Relaxed crystal structures

Li2TaN2F (Pmmn), relaxed in r2SCAN:
{"group": "Pmmn", "origin": 2, "cell": {"a": 3.071, "b": 4.081, "c": 9.32}, "sites": [["Li", "2a", 0.25, 0.25, 0.079], ["Li", "2a", 0.25, 0.25, 0.7868], ["Ta", "2a", 0.25, 0.25, 0.3922], ["N", "2b", 0.25, 0.75, 0.4335], ["N", "2b", 0.25, 0.75, 0.7422], ["F", "2b", 0.25, 0.75, 0.0716]]}

Li5CuN2 (P6/mmm), relaxed in r2SCAN:
{"group": "P6/mmm", "cell": {"a": 3.652, "c": 7.458}, "sites": [["Cu", "1a", 0, 0, 0], ["Li", "1b", 0, 0, 0.5], ["N", "2e", 0, 0, 0.2483], ["Li", "4h", "1/3", "2/3", 0.2313]]}

Li7N2F (R-3m), relaxed in PBE:
{"group": "R-3m", "cell": {"a": 3.535, "c": 29.193}, "sites": [["F", "3a", 0, 0, 0], ["Li", "3b", 0, 0, 0.5], ["N", "6c", 0, 0, 0.4337], ["Li", "6c", 0, 0, 0.3683], ["Li", "6c", 0, 0, 0.0913], ["Li", "6c", 0, 0, 0.2235]]}

Li7N2F (C2/c), relaxed in PBE:
{"group": "C2/c", "cell": {"a": 13.767, "b": 5.218, "c": 9.003, "beta": 136.84}, "sites": [["F", "4e", 0, 0.9158, 0.25], ["N", "8f", 0.3523, 0.8839, 0.2493], ["Li", "4e", 0, 0.297, 0.25], ["Li", "8f", 0.2519, 0.1475, 0.2441], ["Li", "8f", 0.002, 0.6743, 0.4224], ["Li", "8f", 0.3046, 0.5538, 0.0656]]}

Li7N2F (P63mc), relaxed in r2SCAN:
{"group": "P6_3mc", "cell": {"a": 3.466, "c": 18.678}, "sites": [["N", "2a", 0, 0, 0], ["N", "2b", "1/3", "2/3", 0.8104], ["F", "2b", "1/3", "2/3", 0.1462], ["Li", "2b", "1/3", "2/3", 0.4857], ["Li", "2b", "1/3", "2/3", 0.0335], ["Li", "2a", 0, 0, 0.1037], ["Li", "2b", "1/3", "2/3", 0.7109], ["Li", "2b", "1/3", "2/3", 0.2978], ["Li", "2a", 0, 0, 0.3313], ["Li", "2b", "1/3", "2/3", 0.914]]}

Li7N2F (Cmcm), relaxed in r2SCAN:
{"group": "Cmcm", "cell": {"a": 3.84, "b": 30.674, "c": 3.638}, "sites": [["N", "4c", 0, 0.0508, 0.25], ["N", "4c", 0, 0.8468, 0.25], ["F", "4c", 0, 0.2435, 0.25], ["Li", "4c", 0, 0.5509, 0.25], ["Li", "4c", 0, 0.3453, 0.25], ["Li", "4c", 0, 0.9831, 0.25], ["Li", "4c", 0, 0.9149, 0.25], ["Li", "4c", 0, 0.1176, 0.25], ["Li", "4c", 0, 0.184, 0.25], ["Li", "4c", 0, 0.7675, 0.25]]}

Li7N2F (P-3m1), relaxed in r2SCAN:
{"group": "P-3m1", "cell": {"a": 3.471, "c": 16.949}, "sites": [["N", "2d", "1/3", "2/3", 0.0926], ["N", "2d", "1/3", "2/3", 0.7209], ["F", "2d", "1/3", "2/3", 0.4451], ["Li", "2c", 0, 0, 0.0927], ["Li", "2c", 0, 0, 0.2794], ["Li", "2d", "1/3", "2/3", 0.9706], ["Li", "2d", "1/3", "2/3", 0.8434], ["Li", "2d", "1/3", "2/3", 0.2137], ["Li", "2d", "1/3", "2/3", 0.3376], ["Li", "2d", "1/3", "2/3", 0.5602]]}

Li7N2F (R-3m), relaxed in r2SCAN:
{"group": "R-3m", "cell": {"a": 3.48, "c": 48.9}, "sites": [["N", "6c", 0, 0, 0.3654], ["N", "6c", 0, 0, 0.2364], ["F", "6c", 0, 0, 0.1476], ["Li", "6c", 0, 0, 0.0321], ["Li", "6c", 0, 0, 0.0981], ["Li", "6c", 0, 0, 0.3231], ["Li", "6c", 0, 0, 0.2789], ["Li", "6c", 0, 0, 0.4069], ["Li", "6c", 0, 0, 0.4492], ["Li", "6c", 0, 0, 0.1875]]}

Li4SrN2 (I41/amd), relaxed in r2SCAN:
{"group": "I4_1/amd", "origin": 1, "cell": {"a": 3.798, "c": 26.85}, "sites": [["Sr", "4a", 0, 0, 0], ["N", "8e", 0, 0, 0.1817], ["Li", "8e", 0, 0, 0.1039], ["Li", "8e", 0, 0, 0.5721]]}
